Relaxed surfaces of SrPt2 (Fd-3m)

Miller indices refer to the conventional cell with roughly a = 7.8 Å. A slab's termination, or an adsorbate's site, needn't be the most stable one. Unless it was free, the lattice is the bulk crystal's, which may come from another functional.

A (100) slab (24 Pt and 12 Sr atoms), relaxed in r2SCAN:
36
Lattice="7.8212 0 0 0 7.8212 0 0 0 27.1318" pbc="T T F"
Sr 6.844 0.978 7.753
Pt 3.999 0.159 8.832
Pt 1.867 1.796 8.832
Pt 7.661 3.825 8.825
Pt 6.027 5.951 8.825
Sr 4.578 3.243 9.319
Sr 1.288 6.533 9.319
Pt 5.908 0.03 10.711
Pt 7.779 1.926 10.711
Pt 1.904 3.867 10.695
Pt 3.962 5.909 10.695
Sr 2.933 0.978 11.59
Sr 6.844 4.888 11.596
Pt 5.842 1.969 12.593
Pt 3.904 3.908 12.587
Pt 1.962 5.869 12.587
Pt 0.024 7.808 12.593
Sr 0.966 2.933 13.566
Sr 4.9 6.844 13.566
Pt 3.904 1.958 14.545
Pt 5.842 3.897 14.539
Pt 0.024 5.879 14.539
Pt 1.962 7.818 14.545
Sr 6.844 0.978 15.536
Sr 2.933 4.888 15.542
Pt 1.904 1.999 16.437
Pt 7.779 3.94 16.421
Pt 5.908 5.836 16.421
Pt 3.962 7.778 16.437
Sr 4.578 2.623 17.813
Sr 1.288 7.154 17.813
Pt 7.661 2.041 18.307
Pt 1.867 4.07 18.3
Pt 3.999 5.707 18.3
Pt 6.027 7.736 18.307
Sr 6.844 4.888 19.379

A (100) slab with H added as an adsorbate (1 H, 24 Pt and 12 Sr atoms), relaxed in r2SCAN with the first 19 atoms held:
37
Lattice="7.8212 0 0 0 7.8212 0 0 0 27.1318" pbc="T T F"
Sr 6.844 0.978 6.503
Pt 3.999 0.159 7.582
Pt 1.867 1.796 7.582
Pt 7.661 3.825 7.575
Pt 6.027 5.951 7.575
Sr 4.578 3.243 8.069
Sr 1.288 6.533 8.069
Pt 1.904 3.867 9.445
Pt 3.962 5.909 9.445
Pt 5.908 0.03 9.461
Pt 7.779 1.926 9.461
Sr 2.933 0.978 10.34
Sr 6.844 4.888 10.346
Pt 5.842 1.969 11.343
Pt 3.904 3.908 11.337
Pt 1.962 5.869 11.337
Pt 0.024 7.808 11.343
Sr 0.966 2.933 12.316
Sr 4.9 6.844 12.316
Pt 3.899 1.959 13.293
Pt 5.841 3.906 13.289
Pt 0.025 5.871 13.289
Pt 1.967 7.818 13.293
Sr 6.844 0.978 14.282
Sr 2.932 4.889 14.311
Pt 1.908 2.004 15.192
Pt 7.774 3.938 15.184
Pt 5.913 5.838 15.185
Pt 3.957 7.774 15.192
Sr 4.581 2.626 16.552
Sr 1.286 7.153 16.555
Pt 7.656 2.037 17.06
Pt 1.822 4.041 17.104
Pt 4.042 5.736 17.102
Pt 6.033 7.741 17.059
Sr 6.843 4.889 18.147
H 2.918 4.904 18.18
